Relaxed point defects in Cu2HgSnS4 (I-42m)

Each is one defect in a periodic cell, named by the atoms that it adds and removes. Nearby atoms may have rearranged, and its site needn't be the most stable one. Unless it was free, the lattice is the bulk crystal's, which may come from another functional.

One interstitial Mg atom (Cu12Hg6MgS24Sn6, charge +1, atomic moments summing to 0.7 μB), relaxed in r2SCAN:
49
Lattice="2.7935 -8.3805 -5.4646 2.7935 8.3805 -5.4646 8.3805 -2.7935 5.4646" pbc="T T T"
Cu 5.61 -2.78 -8.187
Cu 8.335 -0.033 -8.217
Cu 5.59 2.736 -8.216
S 4.276 4.237 -7.064
S 6.946 -4.228 -6.996
S 4.234 -1.338 -7.026
S 9.814 -1.344 -7.043
S 6.908 1.295 -7.009
Sn 5.592 -5.558 -5.473
Hg 2.851 -2.875 -5.547
Sn 5.596 -0.05 -5.462
Sn 11.16 -0.045 -5.472
Sn 5.564 5.583 -5.455
Hg 8.414 -2.775 -5.447
Hg 8.292 2.72 -5.418
Hg 3.132 2.868 -5.33
S 4.209 6.929 -3.955
S 6.873 -6.93 -3.897
S 4.234 -4.282 -3.922
S 6.908 -1.36 -3.897
S 12.504 -1.368 -3.923
S 9.841 1.31 -3.928
S 6.914 4.26 -3.914
S 4.311 1.27 -3.846
S 9.645 -4.128 -3.706
Cu 5.599 -2.858 -2.758
Cu 8.361 0.002 -2.793
Cu 8.323 -5.657 -2.684
Cu 11.166 -2.771 -2.723
Cu 2.799 -0.052 -2.727
Cu 5.582 2.822 -2.711
S 9.878 4.271 -1.82
S 9.709 -7.094 -1.557
S 4.128 -1.543 -1.588
S 1.515 1.44 -1.551
S 6.951 -4.229 -1.527
S 7.114 1.523 -1.453
S 9.685 -1.426 -1.388
Hg 5.289 0.136 -0.167
Sn 8.371 -3.018 0
Mg 8.398 0.105 0.01
Sn 8.456 3.262 0.052
S 7.075 -1.417 1.386
S 9.82 -4.208 1.509
S 9.719 1.447 1.518
Cu 8.426 -5.635 2.656
Cu 5.555 -2.748 2.691
Cu 8.403 -0.042 2.8
Hg 8.355 -2.775 5.391

One interstitial Cl atom (ClCu12Hg6S24Sn6, charge -1), relaxed in r2SCAN:
49
Lattice="2.7935 -8.3805 -5.4646 2.7935 8.3805 -5.4646 8.3805 -2.7935 5.4646" pbc="T T T"
Cu 5.535 2.781 -8.107
Cu 5.889 -2.48 -8.003
S 4.162 4.26 -6.996
S 4.284 -1.257 -6.917
S 9.848 -1.316 -6.936
S 6.956 1.399 -6.93
S 6.933 -4.188 -6.815
Sn 5.548 -5.575 -5.366
Sn 11.195 0.03 -5.396
Sn 5.634 0.065 -5.387
Sn 5.538 5.577 -5.448
Hg 8.539 -2.822 -5.322
Hg 2.775 -2.6 -5.341
S 6.988 -6.96 -3.967
S 4.15 -4.27 -3.891
S 9.936 -4.337 -3.854
S 6.908 -1.377 -3.896
S 4.097 1.264 -3.926
S 9.767 1.352 -3.946
S 4.382 7.12 -3.938
S 12.488 -1.344 -3.848
S 6.574 4.072 -3.843
Cu 8.493 -5.73 -2.753
Cu 5.584 -2.883 -2.753
Cu 2.628 -0.024 -2.764
Cu 8.335 0.011 -2.741
Cu 11.071 2.789 -2.727
Cu 5.668 -8.276 -2.632
Cu 11.137 -2.777 -2.646
Cu 5.255 2.707 -2.645
Cu 8.089 5.302 -2.54
S 7.082 -4.297 -1.728
S 3.962 -1.576 -1.734
S 6.976 1.53 -1.701
S 9.639 -1.46 -1.511
S 1.437 1.448 -1.457
S 9.808 -6.995 -1.372
S 9.609 4.026 -1.449
Hg 5.303 0.06 -0.39
Sn 8.152 -2.818 -0.079
Hg 11.05 0.024 0.017
Hg 11.032 5.514 -0.004
Hg 5.576 -5.341 0.062
Sn 8.38 2.516 0.136
S 6.094 -2.318 0.965
Cl 7.657 0.208 1.144
S 9.511 -4.069 1.538
S 10.203 1.769 1.685
Cu 8.915 0.464 3.067

One interstitial Cl atom (ClCu12Hg6S24Sn6, charge +1), loosely relaxed in r2SCAN:
49
Lattice="2.7935 -8.3805 -5.4646 2.7935 8.3805 -5.4646 8.3805 -2.7935 5.4646" pbc="T T T"
Cu 5.616 -2.819 -8.242
S 6.952 -4.264 -7.055
S 4.34 -1.297 -7.106
S 4.039 4.444 -7.051
S 9.891 -1.434 -7.027
Cl 6.17 2.493 -6.756
S 7.642 0.754 -6.579
Sn 5.549 -5.569 -5.544
Hg 8.4 -2.885 -5.462
Hg 2.868 2.73 -5.454
Sn 5.69 -0.224 -5.374
S 4.226 -4.117 -4.099
S 6.909 -6.901 -4.003
S 12.502 -1.299 -4.028
S 4.356 1.279 -3.963
S 4.254 6.91 -3.987
S 9.891 -4.28 -3.93
S 6.885 4.285 -3.882
S 6.993 -1.518 -3.797
S 9.89 1.275 -3.816
Cu 2.387 -5.077 -3.183
Cu 5.761 -8.549 -2.892
Cu 8.367 -5.594 -2.802
Cu 11.228 -2.788 -2.802
Cu 2.832 0.004 -2.829
Cu 5.539 -2.885 -2.687
Cu 8.373 -0.066 -2.7
Cu 5.602 2.759 -2.738
S 9.71 -7.05 -1.633
S 7.056 -4.174 -1.557
S 4.126 -1.47 -1.59
S 9.807 -1.462 -1.586
S 1.482 1.444 -1.646
S 7.078 1.446 -1.577
S 9.695 4.22 -1.515
Hg 11.11 -5.464 -0.199
Sn 8.356 -8.335 -0.067
Sn 2.798 -2.8 -0.059
Sn 8.397 -2.728 -0.081
Hg 5.556 0.022 -0.086
Hg 0.091 0.061 -0.03
Sn 8.416 2.764 -0.021
Hg 5.961 -5.278 0.396
S 9.716 -4.081 1.458
S 7.046 -1.411 1.466
S 9.767 1.43 1.501
Cu 5.646 -2.784 2.649
Cu 8.273 -5.39 2.663
Cu 8.399 0.007 2.675

One interstitial Cl atom (ClCu12Hg6S24Sn6, atomic moments summing to 0.8 μB), relaxed in r2SCAN:
49
Lattice="2.7935 -8.3805 -5.4646 2.7935 8.3805 -5.4646 8.3805 -2.7935 5.4646" pbc="T T T"
Cu 5.578 2.79 -8.191
Cu 5.914 -2.505 -8.041
S 4.311 -1.264 -6.956
S 9.872 -1.321 -6.984
S 6.969 1.373 -7.016
S 4.222 4.257 -7.049
S 6.999 -4.183 -6.886
Sn 5.588 -5.539 -5.425
Hg 8.543 -2.781 -5.352
Hg 2.779 -2.596 -5.382
Sn 5.658 0.069 -5.437
S 7.004 -6.926 -3.991
S 4.186 1.339 -3.963
S 9.835 1.346 -3.955
S 4.409 7.08 -3.99
S 9.942 -4.319 -3.894
S 4.193 -4.239 -3.945
S 6.945 -1.341 -3.926
S 12.529 -1.349 -3.906
S 6.735 4.092 -3.936
Cu 8.491 -5.684 -2.786
Cu 5.61 -2.846 -2.8
Cu 2.712 0.036 -2.82
Cu 8.396 0.006 -2.751
Cu 5.693 -8.295 -2.705
Cu 11.184 -2.786 -2.704
Cu 5.427 2.746 -2.682
Cu 8.177 5.317 -2.596
S 4.019 -1.53 -1.772
S 7.076 -4.252 -1.731
S 7.05 1.516 -1.69
S 9.698 -1.475 -1.553
S 1.486 1.483 -1.505
S 9.684 4.047 -1.487
S 9.811 -6.975 -1.437
Hg 5.297 0.155 -0.416
Sn 2.8 -2.794 -0.054
Sn 8.191 -2.794 -0.105
Sn 8.44 -8.361 0.017
Hg 5.642 -5.499 -0.04
Hg 11.106 0.042 -0.044
Hg 11.108 5.556 -0.047
Sn 8.425 2.596 0.086
S 6.124 -2.177 0.982
Cl 7.833 0.031 1.076
S 9.559 -4.018 1.522
S 10.184 1.776 1.651
Cu 8.351 -5.573 2.706
Cu 8.889 0.492 3.034

One interstitial Zn atom (Cu12Hg6S24Sn6Zn), relaxed in r2SCAN:
49
Lattice="2.7935 -8.3805 -5.4646 2.7935 8.3805 -5.4646 8.3805 -2.7935 5.4646" pbc="T T T"
Cu 5.606 -2.767 -8.186
Cu 8.262 0.001 -8.238
Cu 5.563 2.746 -8.227
S 4.242 4.239 -7.065
S 6.924 -4.207 -6.959
S 4.235 -1.32 -7.036
S 9.736 -1.307 -7.036
S 6.879 1.326 -6.983
Hg 2.854 -2.874 -5.581
Sn 5.569 -5.561 -5.455
Sn 11.132 -0.046 -5.459
Sn 5.527 5.603 -5.469
Hg 8.469 -2.829 -5.393
Sn 5.61 -0.069 -5.44
Hg 8.302 2.736 -5.38
Hg 3.138 2.862 -5.296
S 4.163 6.95 -3.983
S 6.854 -6.937 -3.891
S 4.227 -4.267 -3.912
S 12.491 -1.376 -3.928
S 6.932 -1.347 -3.861
S 9.814 1.285 -3.898
S 6.852 4.271 -3.925
S 4.33 1.251 -3.824
S 9.603 -4.132 -3.628
Cu 8.301 -5.691 -2.653
Cu 5.622 -2.857 -2.738
Cu 11.129 -2.743 -2.709
Cu 2.798 -0.064 -2.715
Cu 8.33 0.037 -2.656
Cu 5.523 2.862 -2.715
Cu 8.207 5.663 -2.747
S 9.878 4.369 -2.084
S 9.703 -7.124 -1.551
S 4.137 -1.543 -1.567
S 6.95 -4.228 -1.473
S 1.52 1.405 -1.513
S 7.156 1.631 -1.378
S 9.664 -1.392 -1.32
Hg 5.301 0.243 -0.256
Zn 8.379 0.226 0.045
Sn 8.347 -2.973 0.06
Sn 8.675 3.404 0.165
S 7.053 -1.314 1.327
S 9.86 -4.215 1.471
S 9.771 1.314 1.594
Cu 8.418 -5.656 2.62
Cu 8.394 -0.099 2.824
Hg 8.236 -2.829 5.283

One interstitial Zn atom (Cu12Hg6S24Sn6Zn, charge +1, atomic moments summing to 0.7 μB), relaxed in r2SCAN:
49
Lattice="2.7935 -8.3805 -5.4646 2.7935 8.3805 -5.4646 8.3805 -2.7935 5.4646" pbc="T T T"
Cu 8.296 -0.004 -8.198
Cu 5.562 2.763 -8.193
Cu 5.619 -2.762 -8.139
S 6.932 -4.236 -6.976
S 4.217 -1.34 -7.003
S 9.784 -1.321 -7.032
S 6.872 1.312 -6.983
S 4.239 4.239 -7.035
Sn 5.556 -5.559 -5.465
Sn 11.138 -0.029 -5.454
Hg 8.403 -2.763 -5.432
Sn 5.588 -0.059 -5.434
Hg 8.293 2.707 -5.39
Sn 5.54 5.572 -5.431
Hg 3.147 2.85 -5.29
S 6.847 -6.91 -3.875
S 4.213 -4.273 -3.909
S 6.908 -1.357 -3.863
S 12.49 -1.349 -3.908
S 9.808 1.293 -3.885
S 6.899 4.253 -3.89
S 4.189 6.937 -3.942
S 4.289 1.236 -3.807
S 9.628 -4.108 -3.678
Cu 11.174 2.744 -2.777
Cu 8.309 -5.639 -2.659
Cu 5.584 -2.854 -2.748
Cu 11.182 -2.781 -2.734
Cu 2.753 -0.068 -2.688
Cu 8.345 -0.011 -2.689
Cu 5.539 2.822 -2.733
Cu 8.307 5.623 -2.719
S 9.848 4.278 -1.786
S 9.688 -7.092 -1.552
S 4.1 -1.56 -1.569
S 1.473 1.458 -1.559
S 6.924 -4.227 -1.501
S 7.077 1.49 -1.386
S 9.67 -1.422 -1.321
Hg 11.197 -5.665 -0.066
Hg 5.232 0.091 -0.105
Sn 8.346 -3.018 0.024
Zn 8.382 0.11 0.033
Sn 8.409 3.241 0.059
S 7.049 -1.415 1.384
S 9.784 -4.223 1.532
S 9.704 1.456 1.492
Cu 8.375 -0.018 2.738
Hg 8.334 -2.762 5.406

One interstitial Zn atom (Cu24Hg12S48Sn12Zn, charge +2), relaxed in r2SCAN:
97
Lattice="-8.3805 -8.3805 -5.4646 8.3805 -8.3805 -5.4646 5.587 -5.587 10.9292" pbc="T T T"
S -1.477 -15.274 -9.381
Cu 0 -13.967 -8.201
S 1.308 -15.515 -7.078
S -1.308 -12.497 -6.994
S 4.257 -12.494 -6.841
Hg -2.751 -13.955 -5.459
Hg 2.303 -13.95 -5.475
Sn -5.53 -11.132 -5.472
Sn 5.571 -10.9 -5.456
Sn -0.038 -11.107 -5.442
S 4.259 -15.443 -4.085
S 6.897 -12.498 -4.086
S 1.341 -18.1 -3.932
S -1.318 -15.43 -3.928
S -1.386 -9.808 -3.884
S 4.184 -9.73 -3.879
S -4.247 -6.918 -3.873
S 1.308 -6.869 -3.871
S 1.305 -12.421 -3.842
Cu 5.586 -13.976 -2.766
Cu -2.817 -11.225 -2.753
Cu -5.576 -8.441 -2.782
Cu 0.048 -8.415 -2.783
Cu 2.776 -16.789 -2.709
Cu -0.004 -13.971 -2.716
Cu 2.806 -11.122 -2.68
Cu 8.433 -11.148 -2.669
Cu 5.567 -8.322 -2.709
Cu -2.793 -5.589 -2.69
Cu 2.818 -5.541 -2.745
S 4.161 -18.22 -1.567
S 1.484 -15.299 -1.563
S 7.017 -15.323 -1.569
S 4.141 -12.637 -1.581
S -4.196 -9.82 -1.576
S 7.001 -9.741 -1.577
S 1.479 -4.017 -1.621
S -1.466 -12.638 -1.549
S 1.439 -9.702 -1.506
S 4.116 -6.997 -1.516
S -1.477 -7.063 -1.371
Hg 5.618 -22.248 0.036
Sn 2.791 -19.521 -0.014
Hg 5.583 -16.778 0.013
Hg 0.017 -16.744 -0.015
Sn 2.834 -13.989 -0.01
Sn 8.344 -13.999 0.001
Hg 0.059 -11.281 -0.007
Hg 11.088 -11.261 0.015
Hg 5.592 -11.231 -0.003
Sn -2.804 -8.655 0.003
Sn 2.849 -8.414 0.013
Sn 8.338 -8.436 -0.011
Zn -2.784 -5.589 0
Hg 0.51 -5.57 -0.003
S 1.477 -18.181 1.539
S -1.436 -15.285 1.532
S -4.132 -12.621 1.531
S 4.174 -9.747 1.55
S 4.109 -4.17 1.526
S 1.431 -1.478 1.513
S 7.051 -18.222 1.558
S 4.166 -15.304 1.551
S 9.712 -15.307 1.555
S 1.513 -12.654 1.551
S 7.055 -12.628 1.551
S -1.404 -9.822 1.575
S 1.469 -7.142 1.613
Cu 2.823 -16.755 2.737
Cu 8.316 -16.712 2.693
Cu 0.032 -13.973 2.722
Cu 5.613 -13.968 2.738
Cu 11.152 -13.929 2.712
Cu 2.828 -11.186 2.743
Cu 8.373 -11.155 2.737
Cu 5.61 -8.387 2.73
Cu 2.81 -5.621 2.747
Cu -2.778 -11.228 2.76
Cu -0.027 -8.448 2.791
S 1.39 -15.393 3.924
S -1.285 -12.522 3.932
S 4.284 -12.507 3.932
S 9.833 -12.488 3.919
S 1.373 -9.853 3.938
S 6.932 -9.828 3.939
S 4.265 -6.948 3.922
S 1.306 -4.31 3.899
S 6.945 -15.406 3.961
Hg 2.803 -13.891 5.471
Hg 8.319 -13.837 5.464
Sn 0.024 -11.166 5.484
Sn 5.571 -11.135 5.486
Hg 2.796 -8.357 5.478
Sn 5.581 -5.59 5.46
S 4.219 -9.825 7.049
Cu 5.551 -8.309 8.151
S 4.164 -6.937 9.359

One interstitial P atom (Cu12Hg6PS24Sn6, charge -3), loosely relaxed in r2SCAN:
49
Lattice="2.7935 -8.3805 -5.4646 2.7935 8.3805 -5.4646 8.3805 -2.7935 5.4646" pbc="T T T"
Cu 5.731 -2.775 -8.132
S 6.997 1.45 -7.109
S 6.91 -4.351 -6.96
S 4.331 -1.311 -7.042
S 4.179 4.287 -7.021
S 9.709 -1.357 -6.784
Sn 5.66 0.095 -5.563
Hg 8.334 -3.05 -5.397
Hg 2.718 -2.219 -5.183
Sn 5.671 -5.657 -5.074
S 4.065 -4.007 -4.058
S 4.217 1.401 -4.083
S 6.926 -1.322 -4.028
S 12.664 -1.302 -4.033
S 9.91 1.38 -4.033
S 6.937 4.318 -3.99
S 4.317 6.991 -3.903
S 9.919 -4.258 -3.85
S 7.465 -7.174 -3.639
Cu 2.65 0.202 -2.974
Cu 11.389 -2.804 -2.895
Cu 8.511 -0.037 -2.891
Cu 5.498 2.879 -2.872
Cu 2.82 -5.45 -2.803
Cu 5.534 -2.764 -2.834
Cu 5.695 -8.349 -2.711
Cu 11.059 2.862 -2.692
Cu 8.543 -5.473 -2.505
Cu 8.172 5.43 -2.431
S 7.071 1.505 -1.984
S 3.816 -1.474 -1.821
S 9.869 -1.514 -1.808
S 7.002 -4.093 -1.685
S 1.605 1.451 -1.374
S 9.513 3.913 -1.335
S 9.935 -6.822 -1.247
Hg 5.84 -0.541 -0.84
Hg 10.923 0.001 -0.153
Sn 8.499 -8.355 -0.055
Hg 5.708 -5.483 -0.064
Sn 8.082 -2.365 -0.124
Sn 2.746 -2.752 -0.037
Sn 8.083 2.332 0.178
P 6.464 0.236 1.363
S 9.354 -3.857 1.565
S 9.92 1.438 1.658
S 7.045 -1.419 2.483
Cu 8.68 0.212 3.094
Hg 8.374 -2.933 5.234

One interstitial P atom (Cu12Hg6PS24Sn6, charge -1), loosely relaxed in r2SCAN:
49
Lattice="2.7935 -8.3805 -5.4646 2.7935 8.3805 -5.4646 8.3805 -2.7935 5.4646" pbc="T T T"
Hg 5.656 -0.048 -10.84
Cu 8.417 -0.165 -8.157
Cu 5.528 -2.838 -8.059
Cu 5.566 2.661 -8.044
S 4.172 -1.281 -7.092
S 6.928 -4.378 -6.962
S 9.833 -1.475 -6.895
S 6.925 1.118 -6.928
S 4.278 4.204 -6.934
Hg 8.377 2.704 -5.466
Sn 5.734 -5.936 -5.443
Hg 8.215 -2.874 -5.367
Sn 5.543 -0.17 -5.403
Sn 11.161 -0.046 -5.446
Hg 2.783 2.698 -5.422
Sn 5.634 5.551 -5.407
S 4.575 -3.055 -4.516
S 7.08 -7.365 -4.028
S 12.508 -1.356 -3.898
S 4.346 1.337 -3.887
S 9.972 1.455 -3.926
S 7.013 4.23 -3.892
S 9.77 -4.295 -3.837
S 7.185 -1.13 -3.808
S 4.229 6.791 -3.844
P 4.579 -4.861 -3.542
Cu 8.189 -5.709 -2.915
Cu 2.815 0.089 -2.789
Cu 11.055 -2.744 -2.702
Cu 5.662 2.796 -2.698
Cu 8.445 5.562 -2.674
Cu 8.632 0.161 -2.641
Cu 5.764 -2.267 -2.479
S 6.281 -4.508 -2.21
S 9.6 -7.09 -1.627
S 1.409 1.402 -1.539
S 7.127 1.494 -1.509
S 9.7 -1.448 -1.437
S 4.049 -1.334 -1.421
S 9.755 4.099 -1.441
Sn 8.158 -3.073 -0.153
Hg 10.71 -5.504 -0.104
Hg 5.98 -0.245 -0.061
Sn 8.401 2.8 0.108
S 9.711 -4.024 1.616
S 7.167 -1.568 1.638
S 9.743 1.427 1.6
Cu 8.398 -0.003 2.749
Cu 8.489 -5.531 2.82

One interstitial P atom (Cu12Hg6PS24Sn6, charge -2, atomic moments summing to 0.7 μB), relaxed in r2SCAN:
49
Lattice="2.7935 -8.3805 -5.4646 2.7935 8.3805 -5.4646 8.3805 -2.7935 5.4646" pbc="T T T"
Cu 5.667 -2.779 -8.169
S 6.99 1.433 -7.097
S 6.88 -4.315 -6.98
S 4.314 -1.309 -7.032
S 4.189 4.303 -7.037
S 9.705 -1.366 -6.764
Sn 5.65 0.094 -5.558
Hg 8.293 -3.03 -5.387
Sn 5.665 -5.722 -5.194
Hg 2.808 -2.321 -5.171
S 4.166 -4.089 -4.014
S 6.912 -1.307 -4.008
S 12.628 -1.296 -3.984
S 4.243 1.409 -4.05
S 9.893 1.395 -4.007
S 6.924 4.317 -4.001
S 9.916 -4.248 -3.863
S 4.303 6.986 -3.902
S 7.452 -7.192 -3.618
Cu 2.649 0.199 -2.979
Cu 8.488 -0.027 -2.885
Cu 2.822 -5.457 -2.787
Cu 5.545 -2.754 -2.771
Cu 11.336 -2.78 -2.838
Cu 5.509 2.895 -2.83
Cu 5.691 -8.368 -2.705
Cu 11.088 2.889 -2.717
Cu 8.585 -5.509 -2.508
Cu 8.138 5.443 -2.451
S 7.104 1.555 -1.933
S 3.825 -1.445 -1.808
S 7.021 -4.143 -1.696
S 9.808 -1.497 -1.743
S 1.531 1.469 -1.456
S 9.568 3.985 -1.376
S 9.919 -6.842 -1.212
Hg 5.964 -0.644 -0.853
Hg 11.023 -0.008 -0.158
Hg 5.681 -5.492 -0.062
Sn 8.08 -2.463 -0.105
Sn 8.465 -8.355 -0.015
Sn 2.748 -2.737 -0.046
Sn 8.162 2.475 0.1
P 6.473 0.286 1.362
S 9.426 -3.904 1.512
S 9.859 1.44 1.594
S 6.986 -1.412 2.42
Cu 8.592 0.224 3.028
Hg 8.373 -2.872 5.311

One interstitial F atom (Cu12FHg6S24Sn6, charge -1), relaxed in r2SCAN:
49
Lattice="2.7935 -8.3805 -5.4646 2.7935 8.3805 -5.4646 8.3805 -2.7935 5.4646" pbc="T T T"
Hg 5.588 -0.007 -10.921
Cu 5.536 -2.827 -8.164
Cu 5.611 2.834 -8.126
S 6.931 -4.251 -6.984
S 4.24 -1.341 -6.963
S 6.954 1.309 -7.015
S 9.863 -1.336 -6.907
S 4.343 4.343 -6.95
Hg 2.872 2.893 -5.525
Sn 5.603 -5.594 -5.438
Hg 2.782 -2.802 -5.435
Hg 8.392 -2.81 -5.449
Sn 5.592 0.024 -5.449
Sn 11.193 0.004 -5.402
S 6.967 -6.872 -3.92
S 4.257 -4.252 -3.925
S 9.87 -4.237 -3.891
S 6.947 -1.315 -3.92
S 12.559 -1.309 -3.873
S 4.222 1.354 -3.927
S 9.862 1.372 -3.893
S 6.93 4.127 -3.904
S 4.126 6.908 -3.887
Cu 5.63 -8.394 -2.758
Cu 5.62 -2.81 -2.772
Cu 2.756 0.029 -2.763
Cu 8.409 -5.574 -2.716
Cu 11.205 -2.776 -2.712
Cu 8.407 0.01 -2.735
Cu 5.563 2.76 -2.708
Cu 11.215 2.802 -2.678
S 4.125 -1.461 -1.694
S 9.724 -7.056 -1.514
S 7.062 -4.115 -1.543
S 9.749 -1.434 -1.524
S 1.46 1.463 -1.523
S 7.089 1.479 -1.541
S 9.725 4.143 -1.537
Hg 5.611 0.012 -0.143
Hg 5.59 -5.591 -0.027
Sn 8.39 -2.765 0.01
Sn 8.413 2.812 0.028
Sn 2.947 -2.641 0.121
F 4.179 -1.4 1.234
S 9.706 -4.125 1.538
S 7.086 -1.439 1.54
S 9.714 1.43 1.556
Cu 5.597 -2.797 2.697
Cu 8.386 -0.006 2.75

One interstitial F atom (Cu12FHg6S24Sn6, charge +1), loosely relaxed in r2SCAN:
49
Lattice="2.7935 -8.3805 -5.4646 2.7935 8.3805 -5.4646 8.3805 -2.7935 5.4646" pbc="T T T"
Cu 5.6 -2.84 -8.204
Cu 8.458 -0.13 -8.151
S 4.29 -1.349 -7.059
F 6.21 2.196 -7.088
S 6.93 -4.294 -7.008
S 9.873 -1.445 -6.988
S 4.136 4.358 -7.004
S 7.392 0.959 -6.598
Sn 5.554 -5.61 -5.477
Hg 2.858 2.748 -5.478
Hg 8.384 -2.916 -5.442
Sn 5.575 -0.218 -5.329
S 4.256 -4.16 -4.013
S 12.519 -1.336 -3.969
S 6.892 -6.944 -3.923
S 9.888 -4.291 -3.912
S 4.301 1.299 -3.926
S 6.872 4.221 -3.899
S 4.258 6.897 -3.925
S 7.002 -1.457 -3.824
S 9.878 1.279 -3.848
Cu 2.422 -5.104 -3.158
Cu 8.39 -5.628 -2.783
Cu 11.207 -2.806 -2.756
Cu 2.811 -0.005 -2.759
Cu 5.575 -2.848 -2.674
Cu 8.399 -0.045 -2.681
Cu 5.578 2.735 -2.687
S 9.711 -7.089 -1.596
S 7.08 -4.172 -1.561
S 4.146 -1.469 -1.55
S 1.46 1.432 -1.58
S 9.777 -1.482 -1.545
S 7.065 1.428 -1.538
S 9.702 4.16 -1.524
Hg 11.089 -5.548 -0.112
Sn 8.373 -8.39 -0.025
Sn 2.804 -2.798 -0.022
Sn 8.399 -2.766 -0.023
Hg 0.049 -0.009 -0.008
Hg 5.568 0.019 -0.012
Sn 8.419 2.749 0.003
Hg 5.855 -5.354 0.27
S 9.724 -4.116 1.518
S 7.034 -1.458 1.512
S 9.763 1.407 1.529
Cu 8.33 -5.497 2.714
Cu 5.609 -2.83 2.672
Cu 8.4 -0.027 2.694

One interstitial B atom (BCu12Hg6S24Sn6, charge +3), loosely relaxed in r2SCAN:
49
Lattice="2.7935 -8.3805 -5.4646 2.7935 8.3805 -5.4646 8.3805 -2.7935 5.4646" pbc="T T T"
Cu 5.71 -2.66 -8.108
S 9.836 -1.262 -7.098
S 6.904 1.352 -7.041
S 4.235 4.211 -7.017
S 6.967 -4.181 -6.943
S 4.264 -1.333 -6.95
Hg 2.819 -8.331 -5.487
Sn 5.517 -5.482 -5.491
Hg 8.501 -2.719 -5.493
Sn 5.634 0.016 -5.465
Hg 8.379 2.71 -5.515
Sn 5.546 5.552 -5.447
Hg 3.07 2.927 -5.224
S 6.944 -1.378 -3.954
S 9.88 1.36 -3.962
S 6.911 4.159 -3.963
S 6.895 -6.743 -3.867
S 4.229 -4.21 -3.895
S 9.842 -4.204 -3.895
S 12.551 -1.287 -3.934
S 4.29 6.994 -3.94
S 4.254 1.21 -3.831
Cu 11.556 -3.053 -3.086
Cu 8.334 0.079 -3
Cu 5.223 3.036 -3.04
Cu 5.584 -8.292 -2.78
Cu 5.668 -2.851 -2.779
Cu 2.797 -5.561 -2.738
Cu 8.462 -5.576 -2.687
Cu 11.156 2.738 -2.684
Cu 2.771 -0.085 -2.648
Cu 7.991 5.277 -2.374
S 9.766 -7.071 -1.584
S 7.056 -4.181 -1.566
S 4.158 -1.608 -1.605
S 1.478 1.456 -1.579
S 9.73 4.155 -1.57
S 9.433 -1.165 -1.201
S 7.286 1.145 -1.167
B 8.025 -0.345 -0.362
Hg 11.185 -5.638 -0.05
Sn 8.408 -8.387 -0.043
Hg 4.808 0.072 -0.036
Sn 8.436 -3.102 0.071
Sn 8.547 2.894 0.144
S 7.245 -1.133 1.095
S 9.774 -4.252 1.652
S 9.871 1.561 1.661
Cu 8.503 0.072 2.693

One interstitial B atom (BCu12Hg6S24Sn6, charge +1), loosely relaxed in r2SCAN:
49
Lattice="2.7935 -8.3805 -5.4646 2.7935 8.3805 -5.4646 8.3805 -2.7935 5.4646" pbc="T T T"
Cu 5.699 -2.742 -8.193
Cu 8.421 -0.01 -8.059
Cu 5.506 2.722 -8.056
S 4.188 4.286 -6.963
S 4.351 -1.365 -6.928
S 9.871 -1.359 -6.893
S 6.957 1.341 -6.907
Hg 8.058 -2.547 -5.82
Hg 3.006 2.405 -5.841
Sn 5.53 -5.628 -5.403
Sn 5.627 0.016 -5.381
Sn 5.563 5.608 -5.416
Hg 2.949 -2.758 -5.324
Hg 13.86 -2.69 -5.28
Hg 8.41 2.669 -5.248
S 10.079 -4.382 -4.245
S 6.897 -6.951 -3.865
S 6.822 -1.483 -3.876
S 4.172 1.309 -3.904
S 6.892 4.278 -3.894
S 4.275 6.999 -3.905
S 4.162 -4.366 -3.825
S 12.423 -1.392 -3.74
S 9.76 1.244 -3.719
B 10.945 -5.752 -3.407
Cu 11.226 -3.046 -2.769
Cu 8.331 -0.227 -2.756
Cu 5.558 2.768 -2.807
Cu 5.456 -2.881 -2.681
Cu 2.75 -0.048 -2.698
Cu 8.047 -5.787 -2.34
S 10.141 -6.565 -2.008
S 9.908 4.4 -1.782
S 7.003 1.374 -1.702
S 9.668 -1.677 -1.622
S 4.053 4.015 -1.578
S 4.114 -1.459 -1.5
S 1.432 1.392 -1.494
S 6.9 -4.155 -1.429
Sn 8.544 2.881 -0.634
Sn 8.536 -8.188 0.04
Hg 5.543 0.106 -0.024
Sn 8.329 -2.848 0.051
S 9.645 1.818 1.34
S 9.741 -4.171 1.527
S 7.022 -1.366 1.485
Cu 5.525 -2.67 2.642
Cu 8.378 -5.61 2.677
Cu 8.224 -0.23 2.981

One interstitial B atom (BCu12Hg6S24Sn6, charge -1), relaxed in r2SCAN:
49
Lattice="2.7935 -8.3805 -5.4646 2.7935 8.3805 -5.4646 8.3805 -2.7935 5.4646" pbc="T T T"
Cu 5.596 -2.776 -8.216
S 4.287 -1.279 -7.07
S 6.916 1.448 -7.07
S 4.261 4.306 -7.109
S 6.973 -4.192 -7.039
S 9.648 -1.307 -7.04
Sn 5.61 0.086 -5.532
Sn 5.666 -5.468 -5.419
Hg 8.325 -2.755 -5.407
Hg 2.775 -2.586 -5.425
S 12.568 -1.316 -4.074
S 9.918 1.3 -4.093
S 9.869 -4.228 -3.994
S 4.268 -4.11 -3.954
S 4.222 1.392 -4.009
S 6.913 4.193 -4.048
S 4.277 6.907 -3.962
S 6.936 -6.823 -3.912
S 6.892 -1.249 -3.947
Cu 2.791 -5.521 -2.871
Cu 11.255 -2.778 -2.87
Cu 5.532 -8.282 -2.815
Cu 8.392 -5.49 -2.75
Cu 2.775 0.096 -2.776
Cu 8.432 0.065 -2.835
Cu 5.559 2.801 -2.788
Cu 5.569 -2.68 -2.696
Cu 8.077 5.358 -2.526
S 9.8 -1.439 -1.725
S 6.986 1.419 -1.666
S 9.798 -6.83 -1.555
S 7.105 -3.979 -1.583
S 4.104 -1.328 -1.566
S 1.593 1.548 -1.46
S 9.657 3.964 -1.513
Sn 8.478 -8.407 -0.236
Hg 11.19 -0.005 -0.184
Hg 5.764 -5.548 -0.128
Sn 2.828 -2.762 -0.091
Hg 0.066 -0.092 -0.067
Sn 8.395 -2.546 -0.018
Sn 8.261 2.659 -0.05
Hg 5.68 -0.187 0.187
B 7.224 -1.151 1.277
S 9.67 -4.019 1.538
S 9.781 1.466 1.462
Cu 8.347 -5.58 2.615
Cu 8.501 0.111 2.654
S 7.171 -1.651 2.948
